Relaxed crystal structures

Ho2Ir (Pnma), relaxed in r2SCAN:
{"group": "Pnma", "cell": {"a": 7.13, "b": 4.569, "c": 8.679}, "sites": [["Ho", "4c", 0.0066, 0.25, 0.1621], ["Ho", "4c", 0.1413, 0.25, 0.582], ["Ir", "4c", 0.2433, 0.25, 0.9095]]}

HoRuGe (Pnma), relaxed in r2SCAN:
{"group": "Pnma", "cell": {"a": 6.986, "b": 4.396, "c": 7.157}, "sites": [["Ho", "4c", -0.0151, 0.25, 0.6922], ["Ru", "4c", 0.1543, 0.25, 0.0634], ["Ge", "4c", 0.2976, 0.25, 0.3935]]}

HoCoSn (Pnma), relaxed in r2SCAN:
{"group": "Pnma", "cell": {"a": 7.29, "b": 4.569, "c": 7.428}, "sites": [["Ho", "4c", -0.0233, 0.25, 0.713], ["Co", "4c", 0.1575, 0.25, 0.0663], ["Sn", "4c", 0.2903, 0.25, 0.3976]]}

Ho2Al (Pnma), relaxed in r2SCAN:
{"group": "Pnma", "cell": {"a": 6.502, "b": 5.059, "c": 9.365}, "sites": [["Ho", "4c", 0.0262, 0.25, 0.2095], ["Ho", "4c", 0.1897, 0.25, 0.5733], ["Al", "4c", 0.21, 0.25, 0.8969]]}

HoScPd (Pnma), relaxed in r2SCAN:
{"group": "Pnma", "cell": {"a": 6.866, "b": 4.693, "c": 8.35}, "sites": [["Ho", "4c", 0.0202, 0.25, 0.1763], ["Sc", "4c", 0.1393, 0.25, 0.5771], ["Pd", "4c", 0.2511, 0.25, 0.9044]]}

HoScNi (Pnma), relaxed in r2SCAN:
{"group": "Pnma", "cell": {"a": 6.64, "b": 4.606, "c": 8.054}, "sites": [["Ho", "4c", 0.0221, 0.25, 0.1721], ["Sc", "4c", 0.1352, 0.25, 0.5814], ["Ni", "4c", 0.2541, 0.25, 0.9094]]}

HoScHg (Pnma), relaxed in PBEsol:
{"group": "Pnma", "cell": {"a": 6.921, "b": 4.805, "c": 8.623}, "sites": [["Ho", "4c", 0.0142, 0.25, 0.1941], ["Sc", "4c", 0.1681, 0.25, 0.575], ["Hg", "4c", 0.2549, 0.25, 0.8995]]}

HoScGa (Pnma), relaxed in r2SCAN:
{"group": "Pnma", "cell": {"a": 7.572, "b": 4.231, "c": 8.806}, "sites": [["Ho", "4c", 0.0314, 0.25, 0.1677], ["Sc", "4c", 0.1381, 0.25, 0.5633], ["Ga", "4c", 0.2636, 0.25, 0.8683]]}

HoScHg (Pnma), relaxed in r2SCAN:
{"group": "Pnma", "cell": {"a": 7.033, "b": 4.841, "c": 8.66}, "sites": [["Ho", "4c", 0.0139, 0.25, 0.1931], ["Sc", "4c", 0.1677, 0.25, 0.576], ["Hg", "4c", 0.2571, 0.25, 0.9008]]}

HoScZn (Pnma), relaxed in PBEsol:
{"group": "Pnma", "cell": {"a": 6.691, "b": 4.676, "c": 8.477}, "sites": [["Ho", "4c", 0.0182, 0.25, 0.1906], ["Sc", "4c", 0.1603, 0.25, 0.5724], ["Zn", "4c", 0.2496, 0.25, 0.8949]]}

HoScMg (Pnma), relaxed in PBEsol:
{"group": "Pnma", "cell": {"a": 6.385, "b": 5.1, "c": 9.321}, "sites": [["Ho", "4c", 0.0354, 0.25, 0.2171], ["Sc", "4c", 0.1808, 0.25, 0.5633], ["Mg", "4c", 0.2024, 0.25, 0.8965]]}

HoCoSi (Pnma), relaxed in r2SCAN:
{"group": "Pnma", "cell": {"a": 6.862, "b": 4.188, "c": 6.825}, "sites": [["Ho", "4c", -0.0209, 0.25, 0.6912], ["Co", "4c", 0.151, 0.25, 0.0682], ["Si", "4c", 0.3056, 0.25, 0.3946]]}

HoCoSi (Pnma), relaxed in PBEsol:
{"group": "Pnma", "cell": {"a": 6.839, "b": 4.135, "c": 6.663}, "sites": [["Ho", "4c", -0.0208, 0.25, 0.6834], ["Co", "4c", 0.142, 0.25, 0.0659], ["Si", "4c", 0.3064, 0.25, 0.3897]]}
